Relaxed surfaces of BiPd4Pt4 (I4/mmm)

Miller indices refer to the conventional cell with roughly a = 8.5 Å, c = 4.0 Å. A slab's termination, or an adsorbate's site, needn't be the most stable one. Unless it was free, the lattice is the bulk crystal's, which may come from another functional.

A (301) slab (4 Bi, 16 Pd and 16 Pt atoms), relaxed in RPBE:
36
Lattice="8.6018 0 0 4.2344 7.4874 0 0 0 21.5742" pbc="T T F"
Bi 2.834 1.653 7.127
Pd 8.486 1.668 7.227
Pd 5.63 6.565 7.227
Pd 5.707 1.612 7.314
Pd 4.213 4.174 7.314
Pt 11.283 6.582 7.304
Pt 7.094 4.138 7.376
Pt 9.88 4.196 7.367
Pt 8.516 6.535 7.367
Bi 12.819 7.477 9.541
Pd 5.677 0.019 9.648
Pt 4.267 2.489 9.621
Pt 7.103 2.525 9.639
Pd 10.006 2.502 9.603
Pd 2.811 4.932 9.648
Pt 5.695 4.94 9.639
Pd 7.103 7.478 9.603
Pt 8.502 4.959 9.681
Pt 1.511 0.881 11.893
Pt 4.318 0.901 11.936
Pd 7.202 0.908 11.926
Pt 2.91 3.315 11.936
Pd 4.336 5.822 11.926
Pd 8.609 3.339 11.971
Pt 5.746 3.352 11.954
Pd 7.144 5.85 11.971
Bi 10.031 5.851 12.033
Pt 8.735 1.645 14.207
Pt 2.919 1.703 14.198
Pt 5.732 6.793 14.207
Pd 5.801 1.667 14.26
Pd 4.306 4.229 14.26
Pd 10.129 4.173 14.348
Pt 11.566 6.746 14.27
Pd 8.618 6.763 14.348
Bi 7.179 4.188 14.447

A (301) slab with O added as an adsorbate (4 Bi, 1 O, 16 Pd and 16 Pt atoms), relaxed in RPBE with the first 18 atoms held:
37
Lattice="8.6018 0 0 4.2344 7.4874 0 0 0 21.5742" pbc="T T F"
Bi 2.834 1.653 5.877
Pd 8.486 1.668 5.977
Pd 5.63 6.565 5.977
Pd 5.707 1.612 6.064
Pt 7.094 4.138 6.126
Pd 4.213 4.174 6.064
Pt 9.88 4.196 6.117
Pt 8.516 6.535 6.117
Pt 11.283 6.582 6.054
Bi 12.819 7.477 8.291
Pd 5.677 0.019 8.398
Pt 4.267 2.489 8.371
Pt 7.103 2.525 8.389
Pd 10.006 2.502 8.353
Pd 2.811 4.932 8.398
Pt 5.695 4.94 8.389
Pt 8.502 4.959 8.431
Pd 7.103 7.478 8.353
Pt 1.53 0.892 10.702
Pt 4.322 0.913 10.691
Pd 7.182 0.92 10.707
Pt 2.922 3.313 10.691
Pd 8.611 3.333 10.704
Pt 5.747 3.352 10.729
Pd 4.336 5.799 10.707
Pd 7.14 5.855 10.704
Bi 10.028 5.849 10.767
Pt 2.789 1.627 13.021
Pt 8.674 1.639 12.962
Pt 5.697 6.744 12.962
Pt 11.54 6.731 13.021
Pd 5.867 1.653 13.136
Pd 10.121 4.181 13.079
Pd 4.328 4.293 13.136
Pd 8.621 6.752 13.079
Bi 7.246 4.226 13.193
O 4.17 2.432 14.13

A (301) slab with O added as an adsorbate (4 Bi, 1 O, 16 Pd and 16 Pt atoms), relaxed in RPBE with the first 18 atoms held:
37
Lattice="8.6018 0 0 4.2344 7.4874 0 0 0 21.5742" pbc="T T F"
Bi 2.834 1.653 5.877
Pd 8.486 1.668 5.977
Pd 5.63 6.565 5.977
Pd 5.707 1.612 6.064
Pt 7.094 4.138 6.126
Pd 4.213 4.174 6.064
Pt 9.88 4.196 6.117
Pt 8.516 6.535 6.117
Pt 11.283 6.582 6.054
Bi 12.819 7.477 8.291
Pd 5.677 0.019 8.398
Pt 4.267 2.489 8.371
Pt 7.103 2.525 8.389
Pd 10.006 2.502 8.353
Pd 2.811 4.932 8.398
Pt 5.695 4.94 8.389
Pt 8.502 4.959 8.431
Pd 7.103 7.478 8.353
Pt 1.499 0.875 10.637
Pt 4.311 0.886 10.689
Pd 7.2 0.881 10.713
Pt 2.893 3.317 10.689
Pt 5.73 3.343 10.706
Pd 8.605 3.332 10.721
Pd 4.311 5.834 10.713
Pd 7.137 5.849 10.721
Bi 10.013 5.841 10.766
Pt 2.924 1.705 12.937
Pd 5.783 1.659 13.025
Pt 8.749 1.662 12.955
Pd 4.291 4.217 13.025
Pt 5.753 6.797 12.955
Pd 10.109 4.098 13.241
Bi 7.115 4.15 13.177
Pd 8.543 6.782 13.241
Pt 11.701 6.825 13.285
O 10.229 5.967 14.231

A (301) slab with O added as an adsorbate (4 Bi, 1 O, 16 Pd and 16 Pt atoms), relaxed in RPBE with the first 18 atoms held:
37
Lattice="8.6018 0 0 4.2344 7.4874 0 0 0 21.5742" pbc="T T F"
Bi 2.834 1.653 5.877
Pd 8.486 1.668 5.977
Pd 5.63 6.565 5.977
Pd 5.707 1.612 6.064
Pt 7.094 4.138 6.126
Pd 4.213 4.174 6.064
Pt 9.88 4.196 6.117
Pt 8.516 6.535 6.117
Pt 11.283 6.582 6.054
Bi 12.819 7.477 8.291
Pd 5.677 0.019 8.398
Pt 4.267 2.489 8.371
Pt 7.103 2.525 8.389
Pd 10.006 2.502 8.353
Pd 2.811 4.932 8.398
Pt 5.695 4.94 8.389
Pt 8.502 4.959 8.431
Pd 7.103 7.478 8.353
Pt 1.497 0.902 10.652
Pt 4.296 0.922 10.738
Pd 7.208 0.935 10.729
Pt 2.899 3.321 10.682
Pt 5.739 3.361 10.707
Pd 4.318 5.835 10.666
Pd 7.131 5.864 10.707
Pd 8.607 3.356 10.759
Bi 10.015 5.852 10.765
Pt 5.696 6.772 12.921
Pt 8.605 1.629 13.037
Pt 2.976 1.681 13.004
Pd 5.789 1.676 13.034
Pd 4.285 4.247 12.993
Pt 11.516 6.749 13.032
Pd 8.611 6.764 13.105
Bi 7.082 4.281 13.218
Pd 10.128 4.316 13.222
O 1.496 2.427 14.157

A (301) slab with OH added as an adsorbate (4 Bi, 1 H, 1 O, 16 Pd and 16 Pt atoms), relaxed in RPBE with the first 18 atoms held:
38
Lattice="8.6018 0 0 4.2344 7.4874 0 0 0 21.5742" pbc="T T F"
Bi 2.834 1.653 5.877
Pd 8.486 1.668 5.977
Pd 5.63 6.565 5.977
Pd 5.707 1.612 6.064
Pt 7.094 4.138 6.126
Pd 4.213 4.174 6.064
Pt 9.88 4.196 6.117
Pt 8.516 6.535 6.117
Pt 11.283 6.582 6.054
Bi 12.819 7.477 8.291
Pd 5.677 0.019 8.398
Pt 4.267 2.489 8.371
Pt 7.103 2.525 8.389
Pd 10.006 2.502 8.353
Pd 2.811 4.932 8.398
Pt 5.695 4.94 8.389
Pt 8.502 4.959 8.431
Pd 7.103 7.478 8.353
Pt 1.524 0.889 10.65
Pt 4.323 0.876 10.729
Pd 7.221 0.921 10.671
Pt 2.891 3.332 10.729
Pt 5.732 3.343 10.69
Pd 8.611 3.351 10.718
Pd 4.356 5.832 10.671
Pd 7.155 5.846 10.718
Bi 10.039 5.856 10.773
Pt 2.972 1.734 12.967
Pd 5.842 1.692 13.015
Pt 8.784 1.691 12.957
Pd 4.348 4.252 13.016
Pt 5.796 6.813 12.957
Pt 11.655 6.799 12.983
Bi 7.127 4.157 13.152
Pd 10.215 4.217 13.157
Pd 8.699 6.816 13.157
O 9.251 5.396 14.752
H 9.96 5.81 15.277

A (301) slab with OH added as an adsorbate (4 Bi, 1 H, 1 O, 16 Pd and 16 Pt atoms), relaxed in RPBE with the first 18 atoms held:
38
Lattice="8.6018 0 0 4.2344 7.4874 0 0 0 21.5742" pbc="T T F"
Bi 2.834 1.653 5.877
Pd 8.486 1.668 5.977
Pd 5.63 6.565 5.977
Pd 5.707 1.612 6.064
Pt 7.094 4.138 6.126
Pd 4.213 4.174 6.064
Pt 9.88 4.196 6.117
Pt 8.516 6.535 6.117
Pt 11.283 6.582 6.054
Bi 12.819 7.477 8.291
Pd 5.677 0.019 8.398
Pt 4.267 2.489 8.371
Pt 7.103 2.525 8.389
Pd 10.006 2.502 8.353
Pd 2.811 4.932 8.398
Pt 5.695 4.94 8.389
Pt 8.502 4.959 8.431
Pd 7.103 7.478 8.353
Pt 1.495 0.876 10.64
Pt 4.308 0.905 10.675
Pt 2.886 3.322 10.686
Pt 5.739 3.339 10.69
Pd 8.611 3.34 10.738
Pd 4.312 5.841 10.688
Pd 7.127 5.84 10.7
Pd 7.191 0.858 10.751
Bi 10.032 5.844 10.793
Pt 2.895 1.721 12.941
Pt 5.726 6.8 12.943
Pd 5.755 1.71 13.031
Pt 8.712 1.665 12.959
Pd 4.326 4.208 12.974
Pd 8.547 6.799 13.044
Bi 7.145 4.199 13.194
Pd 10.079 4.176 13.181
Pt 11.518 6.827 13.173
O 11 5.601 14.788
H 10.272 6.064 15.242
